Relaxed structures from a DFT study of cyclo[CH(SiI2)CHCHCHCH] adsorbed on Ru/Si-terminated CsCl-type RuSi(110)

They can include metastable forms and reference structures, such as a clean host or a free molecule. Learned potentials proposed many of the starting structures, and made any amorphous part.

A slab (C5H5I2Ru32Si33), relaxed in rev-vdW-DF2 with the first 32 atoms held:
77
Lattice="10.1525 0 0 -3.3842 9.5719 0 0 0 25" pbc="T T F"
Ru 0.846 1.196 6
Si 3.384 1.196 6
Ru 5.922 1.196 6
Si 8.46 1.196 6
Si 0 3.59 6
Ru 2.538 3.59 6
Si 5.076 3.59 6
Ru 7.614 3.59 6
Ru -0.846 5.982 6
Si 1.692 5.982 6
Ru 4.23 5.982 6
Si 6.768 5.982 6
Si -1.692 8.375 6
Ru 0.846 8.375 6
Si 3.384 8.375 6
Ru 5.922 8.375 6
Si 0 0 8.072
Ru 2.538 0 8.072
Si 5.076 0 8.072
Ru 7.614 0 8.072
Ru -0.846 2.393 8.072
Si 1.692 2.393 8.072
Ru 4.23 2.393 8.072
Si 6.768 2.393 8.072
Si -1.692 4.786 8.072
Ru 0.846 4.786 8.072
Si 3.384 4.786 8.072
Ru 5.922 4.786 8.072
Ru -2.538 7.179 8.072
Si 0 7.179 8.072
Ru 2.538 7.179 8.072
Si 5.076 7.179 8.072
Ru 0.904 1.168 10.14
Ru 5.909 1.19 10.075
Ru 2.494 3.612 10.125
Ru 7.617 3.594 10.076
Ru -0.87 5.99 10.136
Ru 4.208 6.005 10.108
Ru 5.964 8.347 10.117
Ru 0.848 8.377 10.141
Si 3.388 1.201 10.218
Si 8.444 1.221 10.163
Si -0.018 3.569 10.177
Si 5.071 3.574 10.159
Si 1.718 5.988 10.21
Si 6.753 5.963 10.198
Si -1.695 8.374 10.23
Si 3.397 8.394 10.188
Ru 7.636 0.048 12.101
Ru 4.245 2.403 12.13
Ru 9.301 2.396 12.117
Ru 5.886 4.725 12.111
Si -0.003 7.181 12.096
Si 10.111 0.043 12.166
Si 5.114 0.056 12.213
Si 8.425 4.764 12.213
Ru 0.837 4.854 12.238
Ru 2.581 7.203 12.215
Si 5.09 7.159 12.18
Si 1.705 2.426 12.264
Si 3.372 4.746 12.287
Ru 7.596 7.179 12.306
Ru -0.846 9.465 12.337
Si 6.772 2.38 12.42
Si 0.619 5.707 14.416
C -2.705 8.135 14.388
C -1.691 9.224 14.425
C -2.042 6.885 14.523
C -0.409 8.623 14.533
H 6.412 8.308 14.682
H 1.456 0.647 14.806
H 7.599 5.998 14.9
C -0.596 7.149 14.896
H 0.46 9.163 14.908
I 2.795 7.061 15.035
H -0.535 7.129 16.008
I 0.261 4.09 16.319

A slab (C5H5I2Ru32Si33), relaxed in rev-vdW-DF2 with the first 32 atoms held:
77
Lattice="10.1525 0 0 -3.3842 9.5719 0 0 0 25" pbc="T T F"
Ru 0.846 1.196 6
Si 3.384 1.196 6
Ru 5.922 1.196 6
Si 8.46 1.196 6
Si 0 3.59 6
Ru 2.538 3.59 6
Si 5.076 3.59 6
Ru 7.614 3.59 6
Ru -0.846 5.982 6
Si 1.692 5.982 6
Ru 4.23 5.982 6
Si 6.768 5.982 6
Si -1.692 8.375 6
Ru 0.846 8.375 6
Si 3.384 8.375 6
Ru 5.922 8.375 6
Si 0 0 8.072
Ru 2.538 0 8.072
Si 5.076 0 8.072
Ru 7.614 0 8.072
Ru -0.846 2.393 8.072
Si 1.692 2.393 8.072
Ru 4.23 2.393 8.072
Si 6.768 2.393 8.072
Si -1.692 4.786 8.072
Ru 0.846 4.786 8.072
Si 3.384 4.786 8.072
Ru 5.922 4.786 8.072
Ru -2.538 7.179 8.072
Si 0 7.179 8.072
Ru 2.538 7.179 8.072
Si 5.076 7.179 8.072
Ru 0.853 1.195 10.091
Ru 5.97 1.169 10.125
Ru 2.54 3.589 10.082
Ru 7.585 3.606 10.127
Ru -0.889 6.015 10.122
Ru 4.257 5.951 10.108
Ru 0.845 8.386 10.096
Ru 5.916 8.378 10.124
Si 3.386 1.196 10.177
Si 8.465 1.207 10.205
Si 0.001 3.595 10.174
Si 5.073 3.573 10.195
Si 1.68 5.977 10.169
Si 6.76 5.958 10.199
Si -1.666 8.402 10.171
Si 3.374 8.371 10.195
Ru -0.814 2.416 12.126
Ru 4.217 2.374 12.115
Ru 0.842 4.79 12.119
Ru 2.514 7.137 12.111
Si 5.021 7.157 12.116
Si 0.025 0.049 12.153
Ru 2.549 0.001 12.15
Si 6.775 2.382 12.241
Ru 5.924 4.771 12.236
Ru 7.576 7.208 12.223
Si 1.696 9.555 12.241
Ru 4.231 9.564 12.231
Si 1.708 2.432 12.312
Si 3.348 4.749 12.27
Si -1.654 4.814 12.274
Si -0.037 7.146 12.31
Si 7.007 7.405 14.449
I 4.795 9.02 14.931
H 3.727 0.488 15.129
I 5.938 5.069 15.082
H 1.165 7.502 15.42
C -0.298 9.223 15.402
C 0.146 7.853 15.581
H 1.124 0.622 15.658
C -1.636 9.302 15.683
C -0.913 7.086 15.971
C -2.126 7.942 16.013
H -0.908 6.016 16.173
H 7.346 7.838 16.871

A slab (C5H5I2Ru32Si33), relaxed in rev-vdW-DF2 with the first 32 atoms held:
77
Lattice="10.1525 0 0 -3.3842 9.5719 0 0 0 25" pbc="T T F"
Ru 0.846 1.196 6
Si 3.384 1.196 6
Ru 5.922 1.196 6
Si 8.46 1.196 6
Si 0 3.59 6
Ru 2.538 3.59 6
Si 5.076 3.59 6
Ru 7.614 3.59 6
Ru -0.846 5.982 6
Si 1.692 5.982 6
Ru 4.23 5.982 6
Si 6.768 5.982 6
Si -1.692 8.375 6
Ru 0.846 8.375 6
Si 3.384 8.375 6
Ru 5.922 8.375 6
Si 0 0 8.072
Ru 2.538 0 8.072
Si 5.076 0 8.072
Ru 7.614 0 8.072
Ru -0.846 2.393 8.072
Si 1.692 2.393 8.072
Ru 4.23 2.393 8.072
Si 6.768 2.393 8.072
Si -1.692 4.786 8.072
Ru 0.846 4.786 8.072
Si 3.384 4.786 8.072
Ru 5.922 4.786 8.072
Ru -2.538 7.179 8.072
Si 0 7.179 8.072
Ru 2.538 7.179 8.072
Si 5.076 7.179 8.072
Ru 0.805 1.232 10.125
Ru 5.884 1.211 10.108
Ru 2.564 3.568 10.127
Ru 7.619 3.585 10.124
Ru -0.85 5.989 10.091
Ru 4.275 5.954 10.122
Ru 0.845 8.377 10.082
Ru 5.933 8.378 10.096
Si 3.37 1.188 10.195
Si 8.46 1.185 10.195
Si 0.008 3.598 10.205
Si 5.056 3.573 10.198
Si 1.698 5.985 10.174
Si 6.786 6.016 10.171
Si -1.693 8.377 10.178
Si 3.384 8.362 10.169
Si 6.766 2.333 12.116
Ru 0.858 4.824 12.126
Ru 2.544 7.177 12.119
Ru 4.199 9.536 12.111
Ru -0.858 9.555 12.115
Si 1.681 2.396 12.241
Ru 4.217 2.39 12.236
Ru 9.299 2.391 12.231
Si -1.653 4.825 12.152
Ru 5.963 4.761 12.222
Ru -2.54 7.189 12.152
Si 6.752 9.57 12.24
Si 3.398 4.832 12.274
Si 5.058 7.133 12.31
Si 0.033 7.208 12.311
Si 1.67 9.526 12.271
Si 6.344 4.292 14.447
I 8.598 2.736 14.93
I 4.493 2.513 15.085
H -2.417 8.455 15.105
C 7.149 7.579 15.381
H 5.05 8.413 15.411
H -1.452 6.034 15.635
C 5.711 7.561 15.57
C 7.656 6.338 15.665
C 6.528 5.439 16.005
C 5.327 6.313 15.967
H 4.314 5.975 16.177
H 6.654 4.765 16.866

A slab (C5H5I2Ru32Si33), relaxed in rev-vdW-DF2 with the first 32 atoms held:
77
Lattice="10.1525 0 0 -3.3842 9.5719 0 0 0 25" pbc="T T F"
Ru 0.846 1.196 6
Si 3.384 1.196 6
Ru 5.922 1.196 6
Si 8.46 1.196 6
Si 0 3.59 6
Ru 2.538 3.59 6
Si 5.076 3.59 6
Ru 7.614 3.59 6
Ru -0.846 5.982 6
Si 1.692 5.982 6
Ru 4.23 5.982 6
Si 6.768 5.982 6
Si -1.692 8.375 6
Ru 0.846 8.375 6
Si 3.384 8.375 6
Ru 5.922 8.375 6
Si 0 0 8.072
Ru 2.538 0 8.072
Si 5.076 0 8.072
Ru 7.614 0 8.072
Ru -0.846 2.393 8.072
Si 1.692 2.393 8.072
Ru 4.23 2.393 8.072
Si 6.768 2.393 8.072
Si -1.692 4.786 8.072
Ru 0.846 4.786 8.072
Si 3.384 4.786 8.072
Ru 5.922 4.786 8.072
Ru -2.538 7.179 8.072
Si 0 7.179 8.072
Ru 2.538 7.179 8.072
Si 5.076 7.179 8.072
Ru 0.816 1.213 10.129
Ru 5.925 1.196 10.08
Ru 2.498 3.614 10.107
Ru 7.646 3.564 10.115
Ru -0.867 5.994 10.133
Ru 4.236 5.989 10.088
Ru 5.983 8.336 10.138
Ru 0.83 8.38 10.091
Si 3.386 1.2 10.184
Si 8.449 1.188 10.203
Si -0.011 3.564 10.201
Si 5.064 3.585 10.16
Si 1.72 6.006 10.171
Si 6.756 5.975 10.201
Si -1.68 8.384 10.21
Si 3.382 8.378 10.165
Ru 2.553 0.031 12.146
Ru 4.241 2.409 12.117
Ru 5.899 4.746 12.108
Si 8.434 4.793 12.15
Ru 2.545 7.205 12.116
Ru 4.22 9.534 12.11
Si 10.138 -0.001 12.185
Ru 9.306 2.392 12.245
Ru 0.829 4.801 12.205
Si 0.026 7.196 12.16
Si 5.105 0.043 12.323
Si 1.747 2.436 12.268
Si 6.742 2.351 12.273
Si 3.363 4.777 12.297
Si 5.065 7.149 12.262
Ru -2.493 7.16 12.336
Si 0.392 5.049 14.486
C -2.262 6.425 14.586
C -2.605 7.803 14.552
H 7.143 5.641 14.721
H 6.529 8.168 14.701
I -0.836 2.725 15.049
C -1.431 8.565 15.01
H 1.987 0.082 15.08
C -0.903 6.287 15.24
C -0.447 7.71 15.391
H 0.539 7.99 15.76
I 2.233 5.119 16.194
H -1.069 5.846 16.247

A slab (C5H5I2Ru32Si33), relaxed in rev-vdW-DF2 with the first 32 atoms held:
77
Lattice="10.1525 0 0 -3.3842 9.5719 0 0 0 25" pbc="T T F"
Ru 0.846 1.196 6
Si 3.384 1.196 6
Ru 5.922 1.196 6
Si 8.46 1.196 6
Si 0 3.59 6
Ru 2.538 3.59 6
Si 5.076 3.59 6
Ru 7.614 3.59 6
Ru -0.846 5.982 6
Si 1.692 5.982 6
Ru 4.23 5.982 6
Si 6.768 5.982 6
Si -1.692 8.375 6
Ru 0.846 8.375 6
Si 3.384 8.375 6
Ru 5.922 8.375 6
Si 0 0 8.072
Ru 2.538 0 8.072
Si 5.076 0 8.072
Ru 7.614 0 8.072
Ru -0.846 2.393 8.072
Si 1.692 2.393 8.072
Ru 4.23 2.393 8.072
Si 6.768 2.393 8.072
Si -1.692 4.786 8.072
Ru 0.846 4.786 8.072
Si 3.384 4.786 8.072
Ru 5.922 4.786 8.072
Ru -2.538 7.179 8.072
Si 0 7.179 8.072
Ru 2.538 7.179 8.072
Si 5.076 7.179 8.072
Ru 0.848 1.212 10.075
Ru 5.894 1.211 10.108
Ru 2.538 3.588 10.141
Ru 7.578 3.624 10.125
Ru -0.8 5.938 10.14
Ru 4.215 6.003 10.136
Ru 0.887 8.346 10.117
Ru 5.919 8.371 10.076
Si 3.371 1.179 10.189
Si 8.473 1.206 10.159
Si -0.003 3.585 10.219
Si 5.079 3.563 10.21
Si 1.693 5.986 10.23
Si 6.782 6.007 10.177
Si -1.721 8.383 10.163
Si 3.397 8.396 10.199
Ru 7.661 0.055 12.111
Ru 9.301 2.376 12.129
Si 3.382 4.789 12.096
Ru 7.61 7.183 12.117
Ru -0.884 9.537 12.101
Si 1.651 2.338 12.213
Ru 4.223 2.344 12.216
Ru 5.855 4.772 12.238
Si -0.055 7.204 12.166
Si 5.086 7.221 12.213
Si 1.716 9.566 12.181
Si 6.802 2.418 12.288
Ru 0.948 4.822 12.336
Si 8.434 4.762 12.263
Ru 2.532 7.197 12.307
Si 0.013 0 12.42
Si 4.976 4.691 14.415
C 0.89 5.699 14.425
C 1.582 7.018 14.39
C 1.881 4.689 14.531
C 2.981 6.805 14.524
H 1.075 7.937 14.684
H -0.129 5.593 14.803
H 1.661 3.689 14.905
C 3.211 5.353 14.895
H 3.648 7.581 14.904
I 4.424 2.189 15.036
H 3.25 5.298 16.007
I 6.383 5.569 16.315
